Relaxed structures from a DFT study of the coincidence interface of B20 CoSi(001) with TiN(001)

They can include metastable forms and reference structures, such as a clean host or a free molecule. Learned potentials proposed many of the starting structures, and made any amorphous part.

A slab (Co38N36Si38Ti36), relaxed in r2SCAN with the first 18 atoms held:
148
Lattice="8.7644 0 0 0 8.7644 0 0 0 28.9103" pbc="T T F"
N 0 0 22.91
N 2.921 0 22.91
N 5.843 0 22.91
Ti 1.461 1.461 22.91
Ti 4.382 1.461 22.91
Ti 7.304 1.461 22.91
N 0 2.921 22.91
N 2.921 2.921 22.91
N 5.843 2.921 22.91
Ti 1.461 4.382 22.91
Ti 4.382 4.382 22.91
Ti 7.304 4.382 22.91
N 0 5.843 22.91
N 2.921 5.843 22.91
N 5.843 5.843 22.91
Ti 1.461 7.304 22.91
Ti 4.382 7.304 22.91
Ti 7.304 7.304 22.91
Co 5.792 0.421 5.05
Si 0.606 2.619 5.007
Si 4.983 2.617 5.004
Co 1.413 4.801 5.047
Co 5.792 4.8 5.047
Si 0.604 7.003 5.003
Si 4.985 7.003 4.998
Co 1.412 0.421 5.051
Si 3.598 0.361 5.62
Si 7.983 0.361 5.618
Si 3.598 4.741 5.614
Si 7.982 4.742 5.611
Co 2.759 2.589 5.848
Co 7.139 2.587 5.837
Co 2.756 6.973 5.843
Co 7.139 6.972 5.837
Co 0.517 1.681 7.135
Co 4.886 1.676 7.135
Si 1.398 3.907 7.139
Si 5.768 3.895 7.132
Co 0.518 6.058 7.126
Co 4.892 6.058 7.121
Si 1.393 8.291 7.141
Si 5.773 8.29 7.133
Si 7.145 1.7 7.94
Si 2.76 6.083 7.946
Si 7.141 6.08 7.934
Si 2.751 1.701 7.964
Co 3.634 3.839 8.017
Co 8.031 3.852 7.993
Co 3.639 8.237 8.011
Co 8.025 8.231 8.003
Co 1.43 0.383 9.3
Co 5.813 0.394 9.28
Co 1.445 4.777 9.299
Co 5.823 4.751 9.264
Si 0.569 6.915 9.345
Si 4.958 6.904 9.318
Si 0.573 2.546 9.362
Si 4.92 2.518 9.38
Si 3.577 4.712 10.149
Si 7.968 4.74 10.11
Si 3.57 0.331 10.164
Si 7.951 0.325 10.162
Co 7.09 2.55 10.169
Co 7.109 6.936 10.185
Co 2.708 6.95 10.2
Co 2.691 2.566 10.26
Co 4.94 6.009 11.445
Co 0.507 1.653 11.486
Si 5.779 3.875 11.53
Co 0.52 6.054 11.524
Si 5.779 8.22 11.459
Co 4.868 1.597 11.55
Si 1.44 3.944 11.646
Si 1.349 8.262 11.576
Co 7.966 3.866 12.209
Si 7.13 1.651 12.32
Co 3.664 8.121 12.315
Si 2.607 1.526 12.443
Co 3.677 3.992 12.402
Si 2.752 6.038 12.373
Co 7.903 8.24 12.438
Si 7.117 6.012 12.463
Co 5.738 2.864 13.659
Si 5.483 0.311 13.762
Si 5.132 5.325 13.792
Si 0.377 6.726 13.812
Si 0.013 2.791 13.873
Si 2.341 8.167 14.091
Si 3.553 2.794 14.214
Co 7.452 1.08 14.617
Co 7.388 4.679 14.555
Co 1.694 1.54 14.728
Co 7.104 7.292 14.677
Co 4.366 7.343 14.767
Ti 5.779 2.907 16.092
Ti 0.002 2.923 16.428
Ti 0.03 5.846 16.409
Ti 5.805 5.805 16.445
Ti 0.031 8.714 16.424
Ti 5.821 0.02 16.493
N 7.292 1.47 16.519
N 7.287 4.365 16.483
Ti 2.898 5.837 16.545
N 1.464 1.463 16.617
Ti 2.924 2.929 16.634
N 1.475 4.394 16.614
N 4.394 4.372 16.646
N 4.388 7.302 16.628
N 7.29 7.291 16.586
Ti 2.934 8.763 16.558
N 4.408 1.472 16.689
N 1.472 7.294 16.651
N 8.756 0.001 18.625
Ti 7.294 1.476 18.643
N 8.758 2.921 18.635
Ti 7.291 4.368 18.645
N 2.928 5.837 18.639
N 5.848 5.837 18.647
N 8.754 5.834 18.637
Ti 7.309 7.293 18.646
Ti 1.445 1.455 18.69
Ti 4.41 1.473 18.729
N 2.919 2.92 18.709
N 5.854 2.922 18.693
Ti 1.44 4.385 18.72
Ti 4.405 4.361 18.701
Ti 1.451 7.294 18.721
Ti 4.397 7.301 18.687
N 2.923 8.763 18.682
N 5.854 8.76 18.652
N 1.455 1.457 20.85
N 7.306 1.46 20.836
Ti 2.922 2.923 20.809
Ti 5.851 2.917 20.835
Ti 8.762 2.922 20.814
N 7.303 4.38 20.836
Ti 2.92 5.841 20.807
Ti 5.85 5.845 20.821
Ti 8.761 5.84 20.81
N 4.385 7.3 20.845
N 7.303 7.301 20.83
Ti 2.921 8.761 20.821
Ti 5.849 8.761 20.818
Ti 8.755 8.761 20.82
N 4.385 1.459 20.879
N 1.457 4.381 20.871
N 4.388 4.381 20.876
N 1.456 7.303 20.874

A slab (Co32N36Si32Ti36), relaxed in r2SCAN with the first 18 atoms held:
136
Lattice="8.7644 0 0 0 8.7644 0 0 0 28.9103" pbc="T T F"
N 0 0 22.91
N 2.921 0 22.91
N 5.843 0 22.91
Ti 1.461 1.461 22.91
Ti 4.382 1.461 22.91
Ti 7.304 1.461 22.91
N 0 2.921 22.91
N 2.921 2.921 22.91
N 5.843 2.921 22.91
Ti 1.461 4.382 22.91
Ti 4.382 4.382 22.91
Ti 7.304 4.382 22.91
N 0 5.843 22.91
N 2.921 5.843 22.91
N 5.843 5.843 22.91
Ti 1.461 7.304 22.91
Ti 4.382 7.304 22.91
Ti 7.304 7.304 22.91
Co 4.362 0.51 6.916
Co 8.742 0.511 6.914
Si 3.553 2.704 6.877
Si 7.933 2.704 6.871
Co 4.36 4.886 6.915
Co 8.74 4.887 6.912
Si 3.553 7.09 6.865
Si 7.932 7.09 6.861
Si 2.168 0.449 7.484
Si 6.549 0.449 7.484
Si 2.166 4.825 7.477
Si 6.546 4.826 7.479
Co 1.325 2.673 7.711
Co 5.707 2.676 7.715
Co 1.322 7.057 7.695
Co 5.704 7.058 7.703
Co 3.467 1.766 9.006
Co 7.845 1.766 9.002
Si 4.341 3.993 9.01
Si 8.716 3.986 8.999
Co 3.464 6.144 8.988
Co 7.838 6.142 8.984
Si 4.345 8.377 9.004
Si 8.726 8.378 8.997
Si 1.331 1.791 9.819
Si 5.707 1.791 9.824
Si 1.327 6.156 9.783
Si 5.704 6.165 9.804
Co 2.208 3.93 9.867
Co 6.585 3.928 9.882
Co 2.209 8.327 9.854
Co 6.591 8.333 9.862
Co 0.006 4.84 11.14
Co 0.017 0.478 11.158
Co 4.396 0.476 11.164
Si 3.528 2.631 11.24
Si 7.905 2.613 11.233
Co 4.388 4.85 11.164
Si 3.51 7.004 11.207
Si 7.89 7.003 11.177
Si 2.17 0.432 12.002
Si 6.539 0.441 12.018
Si 2.14 4.776 12.013
Si 6.513 4.786 12.026
Co 1.277 7.03 11.973
Co 5.644 7.054 12.013
Co 1.29 2.668 12.087
Co 5.662 2.68 12.093
Co 3.418 6.048 13.344
Co 7.836 6.105 13.27
Co 7.911 1.73 13.374
Co 3.488 1.756 13.364
Si 8.695 3.968 13.442
Si 8.742 8.322 13.402
Si 4.357 8.364 13.541
Si 4.323 3.931 13.622
Si 1.23 6.143 14.049
Si 5.612 6.111 14.05
Co 2.186 8.257 14.114
Si 1.359 1.651 14.226
Si 5.746 1.717 14.185
Co 6.587 8.26 14.15
Co 2.026 3.903 14.381
Co 6.622 3.989 14.398
Ti 8.754 0.009 16.035
Ti 2.922 5.893 16.112
Ti 8.743 2.903 16.237
N 1.49 4.362 16.42
N 7.271 4.352 16.401
Ti 2.92 0.005 16.468
Ti 5.853 0.028 16.457
Ti 2.959 2.922 16.528
Ti 0.001 5.844 16.497
Ti 5.844 5.826 16.549
N 1.444 1.446 16.609
N 4.353 1.441 16.609
Ti 5.823 2.885 16.568
N 4.36 4.41 16.64
N 1.441 7.32 16.643
N 4.358 7.314 16.631
N 7.345 7.316 16.592
N 7.35 1.443 16.667
N 0.008 2.93 18.627
N 2.912 2.918 18.642
Ti 1.466 4.388 18.625
Ti 7.317 4.362 18.646
N 0.002 5.835 18.627
Ti 1.455 7.299 18.632
Ti 7.328 7.321 18.65
N 2.913 0 18.666
Ti 7.335 1.449 18.675
Ti 1.431 1.455 18.663
Ti 4.391 1.456 18.685
N 5.848 2.922 18.667
Ti 4.36 4.401 18.686
N 2.91 5.844 18.673
N 5.851 5.846 18.663
Ti 4.362 7.291 18.671
N 0.008 8.759 18.707
N 5.848 8.755 18.657
Ti 2.919 0 20.81
Ti 0.003 2.925 20.821
Ti 2.918 2.923 20.78
Ti 5.845 2.919 20.796
N 1.46 4.382 20.833
N 7.307 4.383 20.836
Ti 0.003 5.84 20.775
Ti 2.914 5.845 20.836
Ti 5.846 5.846 20.791
Ti 0.002 8.761 20.838
Ti 5.843 8.762 20.813
N 1.46 1.461 20.857
N 4.381 1.461 20.867
N 7.307 1.46 20.866
N 4.381 4.384 20.868
N 1.459 7.304 20.864
N 4.381 7.302 20.864
N 7.307 7.303 20.863

A periodic cell (Co48N36Si48Ti36), relaxed in r2SCAN with the first 34 atoms held:
168
Lattice="8.7644 0 0 0 8.7644 0 0.3739 -0.2169 22.9423" pbc="T T T"
Co 0.052 6.135 0.785
Co 4.723 6.14 0.914
Co 4.678 1.778 1.231
Si 8.133 3.837 1.181
Si 3.784 3.918 1.184
Si 3.808 8.358 1.177
Si 8.179 8.423 1.165
Co 0.275 1.771 1.276
Si 2.394 6.098 1.716
Si 2.45 1.696 1.756
Si 6.787 6.083 1.878
Si 6.831 1.707 1.951
Co 5.959 3.946 2.026
Co 1.532 3.993 1.955
Co 1.579 8.277 1.956
Co 5.988 8.307 2.011
N 2.968 0.06 21.623
N 5.925 0.057 21.571
N 8.785 0.053 21.626
N 2.959 2.928 21.626
N 5.936 2.935 21.567
N 8.79 2.94 21.597
Ti 4.426 4.424 21.62
N 2.962 5.871 21.606
Ti 4.413 7.338 21.61
Ti 1.506 1.495 21.713
Ti 1.547 7.343 21.696
Ti 1.539 4.403 21.769
Ti 7.34 4.397 21.77
N 5.85 5.879 21.84
N 8.827 5.878 21.761
Ti 7.326 7.345 21.795
Ti 4.462 1.491 21.86
Ti 7.349 1.504 22.25
Co 3.75 7.35 3.239
Co 8.152 7.353 3.238
Si 0.272 0.838 3.344
Si 4.624 0.837 3.34
Co 3.729 3.01 3.297
Co 8.138 3.03 3.343
Si 0.23 5.249 3.285
Si 4.604 5.25 3.271
Si 1.601 3.04 4.104
Si 5.978 3.049 4.137
Si 1.618 7.406 4.088
Si 5.999 7.418 4.113
Co 2.489 0.793 4.182
Co 6.88 0.796 4.19
Co 2.478 5.187 4.154
Co 6.863 5.197 4.177
Co 4.664 6.104 5.442
Co 0.291 1.717 5.469
Co 4.672 1.717 5.465
Si 3.794 3.872 5.503
Si 8.184 3.878 5.519
Co 0.287 6.108 5.45
Si 3.8 8.238 5.499
Si 8.188 8.238 5.501
Si 2.434 1.671 6.314
Si 6.813 1.67 6.326
Si 2.431 6.057 6.305
Si 6.807 6.059 6.317
Co 1.56 3.918 6.367
Co 5.936 3.92 6.372
Co 1.562 8.287 6.36
Co 5.944 8.29 6.366
Co 3.755 2.996 7.645
Co 8.127 2.993 7.644
Co 8.13 7.375 7.649
Si 0.234 0.84 7.691
Si 4.624 0.848 7.699
Si 0.241 5.242 7.694
Si 4.623 5.243 7.7
Co 3.757 7.377 7.65
Co 2.481 0.796 8.542
Si 1.61 3.036 8.489
Si 5.99 3.047 8.507
Co 2.479 5.198 8.544
Si 1.613 7.422 8.51
Si 5.991 7.427 8.524
Co 6.858 0.79 8.569
Co 6.86 5.206 8.563
Co 0.291 1.706 9.817
Co 4.691 1.721 9.837
Co 0.283 6.108 9.846
Si 3.798 3.885 9.88
Si 8.18 3.871 9.86
Co 4.692 6.112 9.855
Si 8.181 8.233 9.925
Si 3.812 8.259 9.919
Si 2.432 1.644 10.667
Si 6.817 1.649 10.709
Co 1.554 3.906 10.673
Co 5.942 3.958 10.713
Si 2.434 6.06 10.704
Co 1.556 8.272 10.729
Si 6.831 6.065 10.759
Co 5.963 8.299 10.794
Co 8.13 2.976 11.945
Co 3.715 2.96 11.971
Co 3.775 7.364 12.019
Si 0.243 5.187 12.112
Co 8.183 7.353 12.126
Si 0.24 0.835 12.154
Si 4.63 0.81 12.273
Si 4.632 5.23 12.256
Si 1.528 2.948 12.736
Si 5.873 2.965 12.689
Co 2.43 0.759 12.844
Co 2.43 5.153 12.834
Si 1.648 7.356 12.947
Si 6.032 7.371 12.922
Co 6.889 5.038 13.03
Co 6.88 0.923 13.083
Ti 8.841 5.887 14.726
Ti 8.837 0.012 14.816
Ti 2.963 2.941 14.834
N 7.35 1.442 15.082
N 7.362 4.465 15.121
Ti 2.986 0.046 15.211
Ti 5.88 -0.024 15.236
Ti 8.822 2.967 15.219
Ti 2.985 5.858 15.192
Ti 5.895 5.919 15.225
N 1.478 1.498 15.337
N 4.426 1.501 15.31
Ti 5.886 2.95 15.262
N 1.469 4.437 15.338
N 4.419 4.406 15.326
N 1.505 7.323 15.259
N 4.384 7.331 15.336
N 7.447 7.319 15.387
Ti 1.501 1.501 17.341
Ti 7.378 1.464 17.312
N 5.902 2.952 17.346
N 8.803 2.953 17.338
Ti 1.496 4.406 17.34
N 2.958 0.034 17.354
N 5.905 0.032 17.352
N 8.822 0.034 17.382
Ti 4.409 1.509 17.364
N 2.955 2.952 17.388
Ti 4.408 4.398 17.398
Ti 7.372 4.442 17.381
N 2.958 5.873 17.363
N 5.901 5.872 17.381
Ti 1.483 7.334 17.415
Ti 4.442 7.336 17.407
Ti 7.392 7.329 17.369
N 8.819 5.868 17.469
Ti 2.979 0.045 19.528
Ti 5.918 0.066 19.535
N 4.436 1.497 19.549
N 7.36 1.494 19.451
Ti 5.907 2.924 19.515
Ti 8.789 2.944 19.538
N 4.436 4.408 19.542
Ti 2.948 5.863 19.524
Ti 5.901 5.875 19.541
N 4.435 7.338 19.542
Ti 8.781 0.039 19.59
N 1.499 1.49 19.558
Ti 2.979 2.952 19.573
N 1.499 4.41 19.604
N 7.354 4.417 19.572
Ti 8.814 5.874 19.627
N 1.499 7.344 19.589
N 7.356 7.332 19.609

A slab (Co48N36Si48Ti36), relaxed in r2SCAN with the first 34 atoms held:
168
Lattice="8.7644 0 0 0 8.7644 0 0 0 34.2998" pbc="T T F"
N 5.925 0.057 13.345
N 5.936 2.935 13.341
N 0.02 0.053 13.399
N 2.968 0.06 13.397
N 0.026 2.94 13.371
N 2.959 2.928 13.4
Ti 4.426 4.424 13.393
N 2.962 5.871 13.379
Ti 4.413 7.338 13.384
Ti 1.506 1.495 13.487
Ti 1.539 4.403 13.543
Ti 7.34 4.397 13.544
N 0.062 5.878 13.535
Ti 1.547 7.343 13.47
Ti 4.462 1.491 13.634
N 5.85 5.879 13.614
Ti 7.326 7.345 13.569
Ti 7.349 1.504 14.024
Co 0.425 5.918 15.501
Co 5.097 5.923 15.63
Co 5.052 1.561 15.947
Si 8.507 3.62 15.898
Si 4.158 3.701 15.9
Si 4.182 8.142 15.893
Si 8.553 8.206 15.881
Co 0.649 1.554 15.992
Si 2.768 5.881 16.432
Si 2.824 1.479 16.472
Si 7.161 5.866 16.594
Si 7.205 1.49 16.667
Co 6.333 3.729 16.742
Co 1.906 3.776 16.671
Co 1.953 8.06 16.672
Co 6.362 8.09 16.727
N 7.351 1.492 6.94
N 1.508 1.492 6.973
N 4.428 1.492 6.953
N 1.509 4.418 6.982
N 4.426 4.416 6.984
N 7.351 4.419 6.979
N 1.509 7.332 6.991
N 4.427 7.334 6.984
N 7.352 7.332 6.979
Ti 0.047 0.031 7.148
Ti 5.891 0.028 7.14
Ti 0.048 2.955 7.145
Ti 5.892 2.957 7.14
Ti 2.966 0.035 7.151
Ti 2.966 2.951 7.15
Ti 0.043 5.874 7.186
Ti 2.967 5.874 7.17
Ti 5.897 5.875 7.176
N 5.894 0.037 9.15
Ti 7.358 1.494 9.137
N 5.894 2.949 9.15
N 0.045 0.035 9.165
N 2.968 0.033 9.154
Ti 1.503 1.492 9.193
Ti 4.427 1.494 9.156
N 0.045 2.95 9.162
N 2.968 2.953 9.157
Ti 1.5 4.408 9.194
Ti 4.434 4.409 9.21
Ti 7.354 4.413 9.193
N 0.048 5.875 9.214
N 2.967 5.874 9.161
N 5.893 5.875 9.191
Ti 1.501 7.341 9.214
Ti 4.433 7.34 9.209
Ti 7.354 7.336 9.189
Ti 0.013 0.044 11.34
Ti 2.981 0.043 11.3
Ti 5.913 0.064 11.304
N 1.499 1.492 11.334
N 4.435 1.496 11.325
N 7.358 1.493 11.271
Ti 0.021 2.945 11.331
Ti 2.974 2.946 11.307
Ti 5.916 2.921 11.303
N 4.438 4.41 11.323
Ti 2.951 5.87 11.285
Ti 5.9 5.877 11.31
N 4.437 7.339 11.321
N 1.499 4.406 11.379
N 7.351 4.419 11.374
Ti 0.044 5.872 11.355
N 1.498 7.345 11.372
N 7.351 7.332 11.378
Co 4.103 2.791 18.011
Si 0.603 5.03 18.001
Si 4.977 5.033 17.986
Co 4.122 7.134 17.956
Co 8.527 7.135 17.953
Si 0.646 0.621 18.062
Si 4.998 0.619 18.057
Co 8.511 2.812 18.058
Si 1.975 2.824 18.821
Si 1.991 7.19 18.805
Si 6.373 7.2 18.828
Co 2.862 0.577 18.898
Co 7.254 0.579 18.906
Si 6.352 2.832 18.853
Co 2.851 4.968 18.87
Co 7.237 4.979 18.893
Co 0.666 1.502 20.186
Co 5.045 1.501 20.18
Si 4.166 3.653 20.219
Si 8.558 3.66 20.239
Co 0.662 5.89 20.165
Co 5.038 5.885 20.155
Si 4.172 8.021 20.211
Si 8.562 8.022 20.217
Si 2.806 1.455 21.036
Si 7.188 1.456 21.043
Si 2.803 5.837 21.022
Si 7.181 5.84 21.033
Co 1.934 3.7 21.086
Co 6.309 3.7 21.086
Co 1.935 8.074 21.075
Co 6.315 8.074 21.077
Si 0.615 0.633 22.415
Si 4.995 0.633 22.414
Co 4.123 2.779 22.362
Co 8.506 2.78 22.366
Si 0.615 5.021 22.414
Si 4.992 5.02 22.411
Co 4.123 7.158 22.355
Co 8.507 7.16 22.359
Si 1.984 2.826 23.225
Si 6.364 2.827 23.226
Si 1.985 7.208 23.221
Si 6.365 7.208 23.222
Co 2.852 0.588 23.273
Co 7.234 0.588 23.273
Co 2.852 4.974 23.272
Co 7.233 4.974 23.272
Co 0.673 1.505 24.555
Co 5.055 1.505 24.554
Si 4.173 3.655 24.616
Si 8.555 3.655 24.616
Co 0.673 5.889 24.554
Co 5.055 5.888 24.553
Si 4.173 8.035 24.615
Si 8.556 8.036 24.615
Si 2.807 1.448 25.427
Si 7.189 1.448 25.427
Co 1.928 3.677 25.436
Co 6.31 3.678 25.435
Si 2.807 5.831 25.427
Si 7.189 5.831 25.427
Co 1.928 8.059 25.435
Co 6.31 8.059 25.435
Co 4.171 2.766 26.721
Co 8.553 2.766 26.721
Co 4.171 7.148 26.721
Co 8.553 7.148 26.721
Si 0.63 0.613 26.945
Si 5.012 0.613 26.945
Si 0.63 4.995 26.946
Si 5.012 4.995 26.945
Co 2.824 0.552 27.515
Co 7.206 0.552 27.514
Co 2.824 4.934 27.514
Co 7.206 4.934 27.514
Si 2.017 2.735 27.56
Si 6.399 2.735 27.56
Si 2.017 7.117 27.56
Si 6.399 7.117 27.56

A slab (Co48N36Si48Ti36, net moment 0.7 μB), relaxed in r2SCAN with the first 34 atoms held:
168
Lattice="8.7644 0 0 0 8.7644 0 0 0 34.2998" pbc="T T F"
N 5.925 0.057 13.345
N 5.936 2.935 13.341
N 0.02 0.053 13.399
N 2.968 0.06 13.397
N 0.026 2.94 13.371
N 2.959 2.928 13.4
Ti 4.426 4.424 13.393
N 2.962 5.871 13.379
Ti 4.413 7.338 13.384
Ti 1.506 1.495 13.487
Ti 1.539 4.403 13.543
Ti 7.34 4.397 13.544
N 0.062 5.878 13.535
Ti 1.547 7.343 13.47
Ti 4.462 1.491 13.634
N 5.85 5.879 13.614
Ti 7.326 7.345 13.569
Ti 7.349 1.504 14.024
Co 0.425 5.918 15.501
Co 5.097 5.923 15.63
Co 5.052 1.561 15.947
Si 8.507 3.62 15.898
Si 4.158 3.701 15.9
Si 4.182 8.142 15.893
Si 8.553 8.206 15.881
Co 0.649 1.554 15.992
Si 2.768 5.881 16.432
Si 2.824 1.479 16.472
Si 7.161 5.866 16.594
Si 7.205 1.49 16.667
Co 6.333 3.729 16.742
Co 1.906 3.776 16.671
Co 1.953 8.06 16.672
Co 6.362 8.09 16.727
N 7.351 1.493 6.939
N 1.508 1.493 6.972
N 4.429 1.494 6.952
N 1.51 4.419 6.982
N 4.426 4.417 6.984
N 7.352 4.42 6.979
N 1.509 7.333 6.99
N 4.427 7.335 6.983
N 7.353 7.333 6.979
Ti 0.047 0.032 7.148
Ti 5.892 0.029 7.14
Ti 0.048 2.955 7.145
Ti 5.892 2.957 7.141
Ti 2.967 0.036 7.151
Ti 2.966 2.952 7.151
Ti 0.043 5.875 7.185
Ti 2.968 5.876 7.169
Ti 5.897 5.876 7.175
Ti 7.358 1.495 9.137
N 5.894 2.95 9.15
N 0.045 0.036 9.165
N 2.968 0.034 9.154
N 5.895 0.038 9.15
Ti 1.503 1.494 9.193
Ti 4.427 1.495 9.156
N 0.045 2.951 9.162
N 2.969 2.954 9.157
Ti 1.5 4.409 9.194
Ti 4.435 4.41 9.211
Ti 7.354 4.414 9.193
N 0.048 5.876 9.215
N 2.967 5.875 9.161
N 5.893 5.876 9.19
Ti 1.501 7.342 9.214
Ti 4.434 7.341 9.209
Ti 7.354 7.337 9.189
Ti 0.013 0.045 11.34
Ti 2.98 0.044 11.298
Ti 5.913 0.064 11.304
N 1.499 1.493 11.334
N 4.435 1.497 11.324
N 7.357 1.494 11.271
Ti 0.022 2.945 11.331
Ti 2.974 2.947 11.306
Ti 5.916 2.922 11.303
N 4.438 4.41 11.324
Ti 2.952 5.871 11.285
Ti 5.899 5.878 11.314
N 4.437 7.34 11.319
N 1.5 4.407 11.379
N 7.351 4.419 11.374
Ti 0.044 5.872 11.355
N 1.498 7.346 11.372
N 7.351 7.332 11.378
Co 4.092 2.793 18.015
Si 0.597 5.03 18.001
Si 4.972 5.031 17.993
Co 4.11 7.135 17.957
Co 8.518 7.138 17.956
Si 0.64 0.621 18.059
Si 4.993 0.62 18.054
Co 8.498 2.812 18.061
Si 1.966 2.823 18.827
Si 1.979 7.187 18.81
Si 6.364 7.199 18.833
Co 2.859 0.565 18.899
Co 7.25 0.572 18.908
Si 6.342 2.828 18.861
Co 2.844 4.964 18.871
Co 7.231 4.972 18.892
Co 0.66 1.498 20.186
Co 5.036 1.496 20.182
Si 4.159 3.65 20.226
Si 8.552 3.656 20.244
Co 0.652 5.885 20.168
Co 5.031 5.882 20.16
Si 4.167 8.018 20.222
Si 8.556 8.018 20.224
Si 2.798 1.449 21.041
Si 7.181 1.45 21.048
Si 2.795 5.832 21.028
Si 7.174 5.835 21.04
Co 1.929 3.697 21.094
Co 6.304 3.696 21.094
Co 1.93 8.069 21.084
Co 6.311 8.069 21.085
Si 0.607 0.628 22.42
Si 4.987 0.627 22.418
Co 4.109 2.772 22.369
Co 8.493 2.774 22.372
Si 0.606 5.015 22.42
Si 4.984 5.014 22.416
Co 4.111 7.152 22.365
Co 8.494 7.154 22.368
Si 1.974 2.823 23.231
Si 6.355 2.823 23.232
Si 1.975 7.204 23.229
Si 6.356 7.204 23.229
Co 2.844 0.581 23.288
Co 7.225 0.581 23.288
Co 2.844 4.966 23.287
Co 7.225 4.966 23.287
Co 0.664 1.51 24.562
Co 5.046 1.51 24.561
Si 4.155 3.65 24.633
Si 8.537 3.65 24.633
Co 0.664 5.893 24.563
Co 5.046 5.893 24.562
Si 4.155 8.031 24.632
Si 8.538 8.031 24.633
Si 2.789 1.446 25.447
Si 7.171 1.446 25.447
Si 2.789 5.828 25.447
Si 7.171 5.829 25.447
Co 1.908 3.674 25.456
Co 6.29 3.674 25.456
Co 1.908 8.056 25.456
Co 6.29 8.056 25.456
Co 4.149 2.742 26.733
Co 8.531 2.742 26.733
Co 4.15 7.124 26.734
Co 8.532 7.124 26.734
Si 0.639 0.596 26.997
Si 5.022 0.596 26.998
Si 0.639 4.978 26.997
Si 5.021 4.978 26.997
Co 2.827 0.536 27.572
Co 7.209 0.536 27.572
Si 2.008 2.744 27.619
Si 6.39 2.744 27.619
Co 2.827 4.918 27.572
Co 7.209 4.918 27.572
Si 2.008 7.127 27.618
Si 6.39 7.127 27.618
